Relaxed point defects in KNbTeO6 (Ima2)

Each is one defect in a periodic cell, named by the atoms that it adds and removes. Nearby atoms may have rearranged, and its site needn't be the most stable one. Unless it was free, the lattice is the bulk crystal's, which may come from another functional.

One O vacancy (K8Nb8O47Te8), relaxed in r2SCAN:
71
Lattice="7.2159 0 -7.4503 7.2159 0 7.4503 -21.6477 -10.1831 0" pbc="T T T"
Nb 1.918 -2.478 -6.078
Nb -9.042 -7.505 -5.967
O 3.244 -1.198 -5.782
O -10.433 -8.885 -5.635
O 1.578 -3.313 -4.488
O -12.661 -9.424 -4.35
O -8.996 -6.909 -4.251
O 5.377 -0.733 -4.349
Te 7.193 0 -4.342
K -5.527 -6.353 -3.672
K -1.894 -3.536 -3.66
O 3.143 -1.328 -3.113
O -7.636 -8.959 -2.955
O 0.315 -1.3 -3.025
O 7.573 -1.292 -3.004
O -14.856 -8.972 -2.941
O -10.431 -8.961 -2.919
Nb 1.737 -2.494 -2.364
Nb -9.021 -7.738 -2.243
O 3.09 -3.908 -2.115
O -10.481 -6.403 -1.975
O -3.124 -6.306 -2.026
O 0.332 -3.85 -1.992
O -3.991 -3.799 -1.955
O -7.663 -6.386 -1.822
O -5.339 -5.941 -0.773
O 1.771 -1.84 -0.675
Te -3.621 -5.117 -0.636
Te -0.023 -5.078 -0.574
Te -7.166 -5.016 -0.584
O -1.832 -4.349 -0.583
O 8.643 -2.218 -0.559
O -9.054 -8.366 -0.527
O -16.256 -8.327 -0.539
K -1.574 -0.979 -0.186
K 5.37 -0.952 -0.107
K -5.415 -8.592 0.088
K -12.615 -8.467 0.07
O -4.143 -3.909 0.748
O 0.374 -3.792 0.747
O 3.184 -3.776 0.657
O -10.412 -6.284 0.751
O -3.207 -6.333 0.769
O -0.382 -6.33 0.805
O -7.549 -6.38 0.853
Nb -9 -7.461 1.443
Nb 1.82 -2.597 1.365
O -7.659 -8.958 1.74
O -14.852 -8.916 1.745
O 0.379 -1.261 1.743
O 3.165 -1.176 1.706
O 7.607 -1.223 1.676
O -10.46 -8.881 1.789
O 5.375 -0.743 3.046
Te -10.827 -10.119 3.146
O -12.656 -9.459 3.076
O 1.907 -3.235 3.073
Te 7.177 -0.003 3.096
Te -18.08 -10.178 3.155
O -9.007 -6.962 3.193
K -5.468 -6.262 3.678
K -1.828 -3.685 3.65
O 3.16 -1.283 4.483
O -10.465 -8.965 4.582
Nb 1.701 -2.584 5.048
O 0.459 -4.025 5.105
Nb -8.999 -7.736 5.184
O -7.586 -6.382 5.536
O -1.874 -4.303 6.691
O -5.423 -5.792 6.841
Te -3.612 -5.067 6.784
